Relaxed structures: P4/mbm YB4(100) on R-3m PtTe(0001)

1 cell of YB4(100) on 2 of PtTe(0001), with [001] along [1-210]; the film is strained by −1.3% and −3.3% in the plane and +0.8% along its normal. The learned potential PET-MAD placed the film on the substrate, for up to three pairs of terminations. DFT then relaxed up to 6 Å on each side of the interface, with the rest of the substrate held and the rest of the film rigid, and the same atoms of each slab alone.

The interface (32 B, 8 Pt, 8 Te and 8 Y atoms), relaxed in r2SCAN+rVV10:
56
Lattice="3.96 0 0 0 6.8589 0 0 0 40.32" pbc="T T F"
Te 1.974 3.427 7.131
Te 3.954 6.856 7.131
Pt 3.955 2.284 8.365
Pt 1.975 5.713 8.365
Pt 1.976 1.142 9.853
Pt 3.956 4.571 9.853
Te 3.956 0 11.106
Te 1.976 3.43 11.106
Te 3.954 2.225 13.852
Te 1.974 5.672 13.86
Pt 1.974 1.093 15.124
Pt 3.954 4.544 15.074
Pt 1.974 3.392 16.505
Pt 3.954 0.011 16.651
Te 3.954 2.351 17.82
Te 1.974 5.617 17.821
Y 3.954 0.211 19.986
B 1.974 5.092 19.98
B 1.973 1.961 20.75
B 1.974 3.573 20.86
B 0.79 4.792 21.154
B 3.157 4.792 21.154
B 1.974 6.017 21.479
B 1.974 0.766 21.875
B 1.974 4.546 22.419
Y 3.954 2.656 22.496
Y 3.953 6.059 23.474
B 1.973 1.087 23.557
B 1.973 4.228 24.131
B 1.974 2.597 24.513
B 0.796 1.375 24.785
B 3.151 1.375 24.785
B 1.973 0.153 25.063
B 1.973 5.39 25.413
B 1.974 1.626 26.032
Y 3.954 3.553 26.085
Y 3.953 0.128 27.044
B 1.972 5.056 27.097
B 1.975 1.958 27.716
B 1.973 3.588 28.071
B 3.154 4.806 28.349
B 0.792 4.805 28.35
B 1.973 6.019 28.62
B 1.973 0.782 29.007
B 1.973 4.547 29.576
Y 3.952 2.611 29.678
B 1.972 1.142 30.692
Y 3.952 6.111 30.656
B 1.97 4.239 31.266
B 1.971 2.61 31.585
B 0.796 1.395 31.984
B 3.147 1.394 31.984
B 1.971 0.195 32.363
B 1.969 5.415 32.407
B 1.973 1.801 33.168
Y 3.954 3.578 33.179

The strained slab of P4/mbm YB4(100) alone (32 B and 8 Y atoms), relaxed in r2SCAN+rVV10:
40
Lattice="3.96 0 0 0 6.8589 0 0 0 26.88" pbc="T T F"
Y 3.952 0.111 6.816
B 1.972 5.253 6.819
B 1.972 2.008 7.643
B 1.972 3.633 7.64
B 0.799 4.84 8.013
B 3.145 4.84 8.013
B 1.972 6.044 8.409
B 1.972 0.803 8.754
Y 3.952 2.669 9.319
B 1.972 4.577 9.301
Y 3.952 6.059 10.346
B 1.972 1.107 10.433
B 1.972 4.225 11.009
B 1.973 2.605 11.399
B 0.797 1.384 11.656
B 3.149 1.384 11.656
B 1.972 0.162 11.937
B 1.972 5.395 12.288
B 1.973 1.631 12.907
Y 3.953 3.558 12.96
Y 3.952 0.133 13.919
B 1.971 5.061 13.972
B 1.974 1.963 14.591
B 1.972 3.593 14.946
B 0.791 4.81 15.225
B 3.153 4.811 15.224
B 1.972 6.024 15.495
B 1.972 0.787 15.882
B 1.972 4.552 16.451
Y 3.951 2.616 16.552
Y 3.951 6.116 17.531
B 1.971 1.147 17.567
B 1.969 4.244 18.141
B 1.97 2.615 18.46
B 0.795 1.4 18.859
B 3.146 1.399 18.859
B 1.97 0.2 19.238
B 1.968 5.42 19.281
B 1.972 1.806 20.043
Y 3.953 3.583 20.054
